Relaxed structures: MgNi on amorphous SiO2

The learned potential PET-MAD made the oxide and the electrode by melting and quenching. DFT then relaxed the atoms toward forces of 0.1 eV/Å.

A periodic stack of oxide and electrode (Mg36Ni35O68Si34), relaxed in r2SCAN:
173
Lattice="10.5 0 0 0 10.5 0 0 0 24.963" pbc="T T T"
Si 6.437 4.859 0.32
O 8.747 2.498 0.414
Si 3.608 5.799 0.446
O 5.23 9.532 0.52
O 2.736 4.424 0.648
O 7.771 9.822 0.712
Si 3.908 10.477 0.755
O 5.1 5.476 0.915
Si 0.109 7.077 0.931
O 0.44 5.488 0.969
O 8.993 7.14 1.056
O 2.666 9.5 1.058
O 0.664 2.795 1.304
Si 1.355 4.272 1.49
O 7.581 4.824 1.473
O 3.072 6.89 1.476
Si 9.672 2.254 1.712
O 4.002 1.059 1.984
Si 8.229 6.164 2.107
O 0.859 7.932 2.103
Si 2.463 8.252 2.065
O 9.529 0.675 2.15
Si 8.073 10.389 2.21
O 7.043 1.082 2.61
O 6.989 6.933 2.783
O 9.128 3.2 2.91
O 1.567 4.405 3.096
O 5.409 2.994 3.218
O 9.389 5.896 3.215
Si 4.189 1.873 3.369
O 3.265 8.658 3.393
O 7.864 9.294 3.396
Si 6.51 1.931 3.866
Si 7.13 7.953 4.028
O 2.8 2.321 4.057
Si 1.669 3.471 4.408
O 5.179 1.065 4.52
Si 9.15 3.227 4.526
O 5.625 8.117 4.61
O 7.738 2.388 4.846
O 0.215 2.762 4.815
Si 9.455 6.184 4.812
Si 3.954 8.146 4.794
O 3.187 6.736 5.099
O 8.264 7.299 5.059
O 8.936 4.654 5.349
O 0.436 6.444 5.38
O 2.13 4.39 5.66
O 3.637 9.232 5.923
Si 2.006 6.138 6.158
Mg 4.353 0.497 6.483
Mg 2.603 3.594 7.498
Mg 8.436 4.646 7.541
Mg 0.164 1.298 7.687
Mg 2.791 8.723 7.678
Mg 6.876 9.313 7.889
Ni 2.406 6.237 8.337
Ni 2.655 0.837 8.461
Mg 7.071 1.797 8.485
Mg 9.756 7.997 8.5
Mg 5.297 5.111 8.699
Ni 7.349 6.711 8.775
Ni 4.832 0.056 8.932
Ni 4.283 2.472 9.112
Ni 8.998 10.484 9.117
Ni 9.419 2.915 9.21
Ni 5.149 7.847 9.169
Ni 0.917 9.972 9.321
Ni 1.506 2.618 9.546
Mg 0.444 5.06 9.513
Ni 3.06 4.468 9.823
Ni 7.94 4.795 10.021
Ni 1.166 7.709 10.145
Ni 7.673 8.56 10.083
Ni 3.152 9.221 10.064
Ni 5.818 1.357 10.64
Ni 7.709 2.635 10.82
Mg 10.316 1.324 11.047
Mg 3.367 6.834 11.008
Ni 9.754 9.155 10.954
Mg 3.294 1.069 11.105
Mg 5.478 9.359 11.14
Ni 7.848 0.201 11.178
Mg 6.345 6.653 11.22
Mg 9.293 6.687 11.261
Mg 5.016 3.6 11.506
Ni 9.737 3.808 11.494
Ni 1.414 9.703 11.579
Mg 1.874 3.618 12.007
Ni 7.653 8.675 12.493
Mg 7.64 4.561 12.692
Ni 3.443 9.299 12.729
Ni 8.208 2.137 12.925
Mg 6.303 0.552 13.229
Mg 1.038 7.876 13.184
Mg 9.547 10.262 13.276
Mg 1.835 0.659 13.55
Ni 3.851 2.206 13.592
Ni 10.338 2.447 13.706
Mg 10.49 4.982 13.809
Mg 5.487 8.311 14.094
Mg 8.496 7.058 14.321
Ni 1.93 3.095 14.516
Ni 4.236 0.119 14.632
Mg 5.996 2.923 14.805
Ni 8.457 3.676 14.897
Ni 7.744 9.424 14.919
Ni 8.524 1.253 15.059
Mg 2.441 5.465 15.411
Ni 0.413 0.886 15.532
Ni 0.432 7.119 15.649
Ni 9.981 9.242 15.604
Mg 2.222 9.091 15.722
Mg 2.966 1.622 16.212
Ni 9.457 5.495 16.206
Mg 0.036 3.211 16.322
Mg 6.155 0.186 16.526
Mg 7.535 4.371 17.125
Mg 8.448 7.779 17.125
Mg 9.043 0.388 17.307
Mg 0.596 6.015 17.996
O 7.173 0.471 18.259
O 9.259 1.418 19.218
O 1.592 1.557 19.536
Si 7.1 8.045 19.482
Si 7.617 1.174 19.611
O 6.495 6.502 19.67
O 4.266 2.187 19.805
O 6.871 2.605 19.864
O 1.149 5.565 20.042
Si 0.068 1.683 20.141
O 5.922 9.001 20.368
Si 2.864 1.865 20.537
Si 5.475 2.925 20.625
O 10.397 3.211 20.731
O 5.215 4.51 20.684
O 8.125 8.322 20.871
O 7.536 0.412 21.047
Si 1.117 4.2 21.093
Si 6.149 5.782 21.053
O 2.428 3.279 21.247
O 0.019 0.55 21.264
Si 1.428 6.531 21.417
O 2.969 6.926 21.397
Si 7.058 9.402 21.487
O 3.136 0.689 21.605
O 7.514 5.201 21.734
O 0.559 7.82 21.782
O 5.421 6.791 22.106
O 5.414 2.369 22.156
O 1.079 5.223 22.364
Si 3.981 7.302 22.61
Si 0.077 0.308 22.844
O 7.871 2.399 22.901
O 3.802 8.902 22.874
O 8.994 6.964 23.043
Si 3.052 10.345 22.982
Si 8.241 5.576 23.127
Si 10.147 8.042 23.128
O 6.754 9.32 23.114
O 9.579 9.572 23.185
O 1.483 10.181 23.284
O 10.341 1.775 23.502
Si 6.358 2.329 23.46
O 9.272 4.388 23.59
Si 9.117 2.792 23.831
O 3.566 6.428 23.915
O 7.06 5.849 24.185
O 3.612 0.668 24.269
O 6.255 1.018 24.344
O 6.052 3.499 24.522
O 0.523 7.706 24.456
Si 6.546 9.97 24.605

A periodic stack of oxide and electrode (Mg36Ni35O68Si34), relaxed in r2SCAN:
173
Lattice="10.5 0 0 0 10.5 0 0 0 26.4782" pbc="T T T"
O 6.665 7.469 0.102
O 5.265 5.227 0.317
Si 3.31 8.319 0.498
Si 5.089 3.674 0.723
O 6.585 3.07 0.881
O 9.241 3.816 0.881
Si 0.131 4.669 0.979
Si 5.725 6.587 1.065
O 7.141 9.868 1.17
O 1.445 3.754 1.267
O 4.397 7.467 1.348
O 2.651 9.383 1.507
Si 8.009 3.097 1.67
O 8.443 1.567 1.924
O 2.441 1.469 2.032
O 4.088 3.57 2.002
Si 2.549 3.067 2.235
O 10.448 5.727 2.19
Si 7.913 0.111 2.378
O 6.582 6.197 2.384
Si 2.476 10.481 2.661
O 9.152 9.671 2.771
O 7.702 3.868 3.065
O 1.122 10.158 3.451
Si 7.269 5.34 3.585
O 6.939 0.304 3.653
Si 10.216 6.22 3.713
O 2.237 3.471 3.764
O 0.098 7.772 3.828
Si 10.305 9.339 3.846
O 3.678 10.437 3.759
O 8.643 6.035 4.108
O 4.756 7.494 4.467
O 6.117 5.194 4.736
O 0.775 5.465 4.681
O 10.455 1.844 4.966
Si 2.023 4.499 4.991
Si 3.807 0.317 5.323
Si 6.696 0.295 5.251
O 3.44 5.255 5.283
Si 4.844 6.042 5.259
O 9.831 9.798 5.335
O 5.26 1.035 5.537
O 6.478 9.233 5.721
O 2.524 1.145 5.822
Si 5.133 8.345 5.829
Si 9.586 0.795 5.915
O 7.976 0.979 6.005
Si 1.164 2.002 6.103
O 3.899 9.391 6.194
O 1.608 3.549 6.255
O 5.197 6.904 6.69
O 0.141 1.184 7.19
Mg 0.383 7.782 8.348
Ni 7.854 4.752 8.418
Mg 3.171 9.24 8.363
Mg 4.038 2.573 8.501
Mg 5.642 6.372 8.803
Mg 0.88 0.933 9.26
Ni 6.305 3.45 9.426
Mg 0.454 4.423 9.402
Mg 2.676 6.504 9.72
Mg 8.665 6.583 9.807
Mg 6.019 10.049 9.815
Ni 1.379 9.092 10.211
Ni 8.652 3.806 10.33
Ni 4.264 4.428 10.274
Ni 4.381 8.236 10.339
Ni 2.452 2.639 10.427
Mg 9.24 9.448 10.628
Ni 4.82 2.172 10.82
Mg 3.348 0.128 10.883
Ni 0.402 7.02 10.885
Mg 7.442 1.728 11.016
Mg 6.716 5.184 11.125
Ni 6.587 7.776 11.073
Ni 4.54 6.316 11.676
Mg 0.177 2.526 11.756
Ni 10.089 5.053 11.768
Mg 2.209 4.669 11.95
Ni 1.194 0.261 12.099
Ni 7.151 9.888 12.132
Mg 2.533 8.091 12.282
Ni 5.212 0.684 12.562
Ni 0.224 8.702 12.559
Ni 2.98 1.994 12.684
Mg 8.572 7.455 12.752
Mg 4.983 3.63 12.863
Mg 8.409 3.781 12.941
Mg 5.177 8.53 13.093
Ni 0.636 6.491 13.283
Mg 9.193 0.218 13.435
Ni 7.115 1.752 13.531
Ni 3.164 10.374 13.714
Ni 0.558 4.146 13.907
Mg 6.273 5.979 14.012
Mg 3.355 5.946 14.107
Ni 1.051 1.768 14.161
Ni 0.963 9.946 14.366
Ni 6.591 10.22 14.458
Ni 2.803 3.437 14.71
Mg 4.857 1.696 14.871
Ni 9.374 2.567 14.9
Ni 10.165 8.046 14.862
Ni 7.056 3.633 15.053
Mg 9.139 5.417 15.148
Ni 4.648 9.442 15.401
Ni 4.852 4.375 15.47
Ni 1.13 5.901 15.481
Mg 2.333 8.244 15.615
Ni 7.507 1.347 15.815
Ni 4.881 7.167 15.797
Mg 7.451 8.295 15.807
Mg 2.51 0.732 16.141
Mg 9.849 0.202 16.222
Mg 0.946 3.404 16.415
Ni 3.725 2.889 16.987
Ni 6.024 2.862 17.015
Mg 3.175 5.495 17.061
Mg 6.44 5.515 17.129
Mg 10.308 7.165 17.218
Mg 5.59 0.336 17.311
Mg 8.5 3.116 17.308
O 10.426 7.523 19.208
Mg 5.31 3.15 19.292
O 0.751 2.194 19.921
O 0.237 4.959 20.154
O 1.543 9.967 20.208
Si 0.48 8.707 20.312
Si 10.222 6.441 20.511
Si 0.085 3.447 20.741
O 9.56 9.365 20.745
Si 1.369 0.988 20.861
O 9.014 3.114 20.871
O 8.73 6.391 21.152
O 6.413 2.924 21.361
O 0.706 7.452 21.396
O 2.652 1.74 21.571
O 8.09 0.705 21.685
Si 7.93 2.288 21.707
O 3.546 7.081 21.816
O 6.362 7.509 21.914
Si 9.417 10.34 22.016
O 0.258 0.754 22.052
O 0.806 3.49 22.213
O 3.227 4.444 22.182
Si 7.634 6.58 22.338
Si 2.354 3.087 22.488
Si 4.904 7.567 22.629
O 6.942 5.183 22.735
Si 6.507 3.669 22.891
Si 3.275 5.886 22.947
O 4.717 9.042 23.239
O 7.841 2.8 23.269
O 9.32 9.578 23.412
O 4.665 6.346 23.74
O 8.354 7.169 23.66
O 5.243 3.364 23.794
O 2.713 2.683 24.013
O 2.069 5.929 24.023
O 4.564 0.851 24.376
Si 9.311 8.276 24.36
Si 4.203 2.393 24.574
O 0.279 7.683 24.605
Si 4.911 9.809 24.642
O 6.442 9.681 25.131
Si 1.252 6.585 25.271
O 8.762 8.744 25.808
O 3.967 9.165 25.772
O 4.288 2.81 26.109
O 0.396 5.452 26.061
O 2.222 7.307 26.346
Si 7.25 8.949 26.324

A periodic stack of oxide and electrode (Mg36Ni35O68Si34), relaxed in r2SCAN:
173
Lattice="10.5 0 0 0 10.5 0 0 0 27.6881" pbc="T T T"
O 5.62 0.959 0.213
Si 9.962 7.036 0.937
O 3.572 10.335 1.23
O 8.496 7.648 1.273
Si 7.005 8.257 1.293
O 0.504 8.132 1.484
Si 6.133 0.761 1.732
O 10.395 5.64 1.683
O 6.839 9.803 1.868
O 6.201 7.197 2.218
O 6.842 2.146 2.277
O 1.444 10.376 2.321
Si 3.007 0.278 2.736
Si 0.522 9.154 2.713
O 4.857 1.111 2.837
O 2.401 5.38 2.751
O 4.589 3.794 2.937
Si 0.794 5.147 2.969
O 9.519 9.615 3.178
Si 5.587 2.578 3.292
O 0.643 3.572 3.299
O 2.471 1.644 3.551
Si 3.63 4.894 3.712
Si 6.074 6.752 3.745
O 3.587 9.647 3.805
O 4.599 6.168 4
O 1.171 8.495 4.048
O 10.181 1.407 4.143
Si 1.067 2.261 4.161
O 0.245 5.978 4.247
O 7.175 5.707 4.376
Si 9.359 0.069 4.491
O 6.361 8.081 4.638
O 6.119 2.725 4.775
O 7.794 0.25 4.856
O 3.029 4.345 5.092
Si 3.864 9.655 5.393
O 5.071 0.238 5.635
Si 1.003 8.936 5.586
O 10.171 9.862 5.746
O 1.361 2.492 5.768
Si 7.611 5.618 5.948
Si 0.175 6.125 5.858
Si 6.676 0.26 6.058
O 2.345 9.788 6.064
O 9.097 6.129 6.245
Si 6.04 8.095 6.228
O 4.419 8.329 6.226
Si 6.274 2.985 6.398
O 0.808 7.548 6.385
Si 2.185 3.841 6.472
O 7.421 4.152 6.54
O 0.95 4.949 6.597
O 6.589 6.665 6.836
O 6.947 1.575 6.933
O 6.852 9.341 6.867
O 4.93 3.337 7.087
Mg 1.716 1.434 7.997
Mg 3.93 3.478 8.692
Mg 2.91 8.503 8.864
Mg 6.399 6.341 8.982
Mg 10.075 9.166 9.431
Mg 2.881 5.914 9.971
Ni 1.728 10.352 10.042
Mg 4.276 0.221 10.096
Ni 2.437 2.115 10.345
Ni 4.911 7.63 10.578
Mg 6.986 9.274 10.584
Ni 1.166 7.806 10.728
Ni 5.354 5.053 10.777
Mg 10.309 1.394 10.875
Mg 5.957 2.546 10.893
Mg 9.773 6.011 11.271
Ni 3.345 3.949 11.432
Ni 7.137 6.871 11.42
Ni 9.17 8.361 11.615
Ni 0.584 9.811 11.992
Mg 3.063 8.749 12.065
Ni 1.83 5.965 12.192
Mg 0.867 3.618 12.332
Ni 4.203 6.092 12.428
Mg 7.219 4.664 12.601
Mg 3.017 1.488 12.792
Ni 5.03 3.584 13.011
Ni 0.508 7.712 13.036
Mg 5.732 8.109 13.255
Ni 0.532 1.161 13.525
Mg 8.721 2.198 13.619
Mg 5.903 1.005 13.652
Ni 2.924 4.477 13.734
Mg 8.98 9.85 13.725
Mg 8.531 7.056 13.957
Ni 1.649 9.664 14.085
Ni 0.51 5.615 14.178
Mg 2.766 7.076 14.393
Ni 4.018 9.83 14.457
Mg 5.311 5.465 14.844
Ni 6.567 3.154 14.945
Ni 4.029 2.8 15.019
Mg 1.118 3.228 15.162
Ni 6.422 9.501 15.227
Ni 2.477 1.04 15.271
Mg 8.901 4.451 15.29
Mg 0.357 8.008 15.577
Ni 7.788 0.871 15.702
Ni 4.618 8.031 15.833
Mg 10.434 0.509 16.039
Ni 6.815 7.308 15.99
Ni 3.062 4.78 16.064
Ni 8.485 8.985 16.239
Ni 2.577 9.381 16.337
Mg 5.218 0.924 16.492
Ni 0.754 5.464 16.547
Ni 8.988 6.596 16.675
Ni 5.045 3.704 16.918
Ni 7.075 5.053 16.917
Ni 2.622 6.991 16.866
Ni 7.389 2.689 17.165
Ni 4.984 6.148 17.342
Mg 2.769 2.427 17.429
Mg 9.377 4.309 18.069
Mg 0.406 7.316 18.214
Mg 4.125 8.442 18.244
Mg 8.125 0.265 18.316
Mg 7.268 7.227 18.462
Mg 1.548 10.259 18.534
Mg 2.895 5.206 18.556
Mg 6.228 4.05 19.061
O 8.108 9.761 20.001
Si 0.675 8.421 20.516
O 7.255 7.385 20.692
O 0.971 10.1 20.806
Si 8.287 8.713 21.154
O 5.77 5.159 21.444
O 1.946 7.829 21.406
O 9.788 8.112 21.376
O 3.215 5.569 21.624
O 4.723 7.626 21.603
Si 6.123 6.774 21.707
O 1.686 1.751 22.08
Si 3.206 7.152 22.063
O 3.946 3.149 22.203
Si 1.182 0.225 22.283
Si 4.417 4.686 22.282
O 7.807 9.071 22.686
Si 2.59 2.709 23.011
O 6.709 6.835 23.213
O 10.416 0.029 23.347
O 2.175 9.893 23.333
O 1.744 4.025 23.485
O 3.137 7.22 23.687
O 4.639 5.116 23.838
Si 7.49 8.075 23.926
O 3.011 1.941 24.369
Si 0.956 9.847 24.46
O 8.752 7.442 24.725
Si 3.838 6.215 24.754
O 0.229 5.638 24.928
Si 1.447 4.56 25.004
O 6.505 8.821 24.975
O 0.62 8.39 25.069
Si 10.172 7.099 25.421
O 1.211 0.441 25.642
O 2.722 5.39 25.585
Si 2.145 1.778 25.737
O 4.742 7.052 25.787
O 1.298 3.182 25.903
Si 5.488 8.44 26.176
O 4.399 9.621 26.456
O 3.207 1.509 26.92
O 10.053 6.931 27.023
Si 4.155 0.34 27.508
O 6.366 8.214 27.51
